Relaxed structures from a DFT study of perovskite SrHfO3 with 1 Sc for Hf and 1 Ta for Hf in 8 formula units; lowest arrangement found, stress-free

They can include metastable forms, forms that only their symmetry keeps from distorting, and reference structures, such as a clean host or a free molecule. Many lattices were held, and may come from another functional. Learned potentials proposed many of the starting structures, and made any amorphous part.

A crystal, started in the perovskite structure (Hf6ScSr8TaO24), relaxed in PBEsol with the lattice free:
{"group": "P-1", "cell": {"a": 8.112, "b": 8.118, "c": 8.121, "alpha": 89.65, "beta": 89.97, "gamma": 89.99}, "sites": [["Hf", "1b", 0, 0, 0.5], ["Hf", "1c", 0, 0.5, 0], ["Hf", "1e", 0.5, 0.5, 0], ["Hf", "1f", 0.5, 0, 0.5], ["Hf", "1g", 0, 0.5, 0.5], ["Hf", "1h", 0.5, 0.5, 0.5], ["O", "2i", 0.033, 0.0337, 0.2509], ["O", "2i", 0.0347, 0.7489, 0.0339], ["O", "2i", 0.0406, 0.5339, 0.7495], ["O", "2i", 0.0407, 0.2504, 0.5337], ["O", "2i", 0.2502, 0.5301, 0.4511], ["O", "2i", 0.2515, 0.9527, 0.5239], ["O", "2i", 0.2515, 0.4587, 0.0317], ["O", "2i", 0.2611, 0.0252, 0.9634], ["O", "2i", 0.4567, 0.2489, 0.5306], ["O", "2i", 0.4573, 0.5317, 0.751], ["O", "2i", 0.4667, 0.7565, 0.0303], ["O", "2i", 0.467, 0.03, 0.2435], ["Sc", "1a", 0, 0, 0], ["Sr", "2i", 0.2427, 0.7693, 0.2567], ["Sr", "2i", 0.243, 0.7639, 0.7695], ["Sr", "2i", 0.2451, 0.2587, 0.2661], ["Sr", "2i", 0.2456, 0.2651, 0.7638], ["Ta", "1d", 0.5, 0, 0]]}

A crystal, started in the perovskite structure (Hf6ScSr8TaO24), relaxed in r2SCAN+rVV10 with the lattice free:
{"group": "P-1", "cell": {"a": 8.123, "b": 8.126, "c": 8.128, "alpha": 89.8, "beta": 89.96, "gamma": 89.97}, "sites": [["Hf", "1b", 0, 0, 0.5], ["Hf", "1c", 0, 0.5, 0], ["Hf", "1e", 0.5, 0.5, 0], ["Hf", "1f", 0.5, 0, 0.5], ["Hf", "1g", 0, 0.5, 0.5], ["Hf", "1h", 0.5, 0.5, 0.5], ["O", "2i", 0.0309, 0.0322, 0.2512], ["O", "2i", 0.0323, 0.7487, 0.0325], ["O", "2i", 0.0388, 0.5324, 0.7495], ["O", "2i", 0.0389, 0.2504, 0.5321], ["O", "2i", 0.2502, 0.5298, 0.4539], ["O", "2i", 0.2516, 0.9554, 0.523], ["O", "2i", 0.2516, 0.462, 0.0315], ["O", "2i", 0.2613, 0.0245, 0.9662], ["O", "2i", 0.4586, 0.2489, 0.5294], ["O", "2i", 0.4592, 0.5304, 0.751], ["O", "2i", 0.4687, 0.7566, 0.0291], ["O", "2i", 0.4692, 0.0289, 0.2434], ["Sc", "1a", 0, 0, 0], ["Sr", "2i", 0.2429, 0.7671, 0.2556], ["Sr", "2i", 0.2432, 0.7626, 0.7671], ["Sr", "2i", 0.2451, 0.2575, 0.2638], ["Sr", "2i", 0.2454, 0.2628, 0.7627], ["Ta", "1d", 0.5, 0, 0]]}

A crystal, started in the perovskite structure (Hf6ScSr8TaO24), relaxed in LDA with the lattice free:
{"group": "P-1", "cell": {"a": 8.039, "b": 8.048, "c": 8.052, "alpha": 89.61, "beta": 89.95, "gamma": 89.97}, "sites": [["Hf", "1b", 0, 0, 0.5], ["Hf", "1c", 0, 0.5, 0], ["Hf", "1e", 0.5, 0.5, 0], ["Hf", "1f", 0.5, 0, 0.5], ["Hf", "1g", 0, 0.5, 0.5], ["Hf", "1h", 0.5, 0.5, 0.5], ["O", "2i", 0.0341, 0.0348, 0.2506], ["O", "2i", 0.036, 0.7492, 0.035], ["O", "2i", 0.0422, 0.5349, 0.7495], ["O", "2i", 0.0424, 0.2503, 0.5349], ["O", "2i", 0.2502, 0.5307, 0.4488], ["O", "2i", 0.2514, 0.9506, 0.5243], ["O", "2i", 0.2515, 0.4568, 0.0325], ["O", "2i", 0.2604, 0.0258, 0.9622], ["O", "2i", 0.455, 0.2489, 0.5324], ["O", "2i", 0.4557, 0.5337, 0.7509], ["O", "2i", 0.4656, 0.7564, 0.0321], ["O", "2i", 0.466, 0.0318, 0.2436], ["Sc", "1a", 0, 0, 0], ["Sr", "2i", 0.2428, 0.765, 0.771], ["Sr", "2i", 0.2429, 0.7707, 0.2573], ["Sr", "2i", 0.2453, 0.2594, 0.2675], ["Sr", "2i", 0.2454, 0.2664, 0.7651], ["Ta", "1d", 0.5, 0, 0]]}
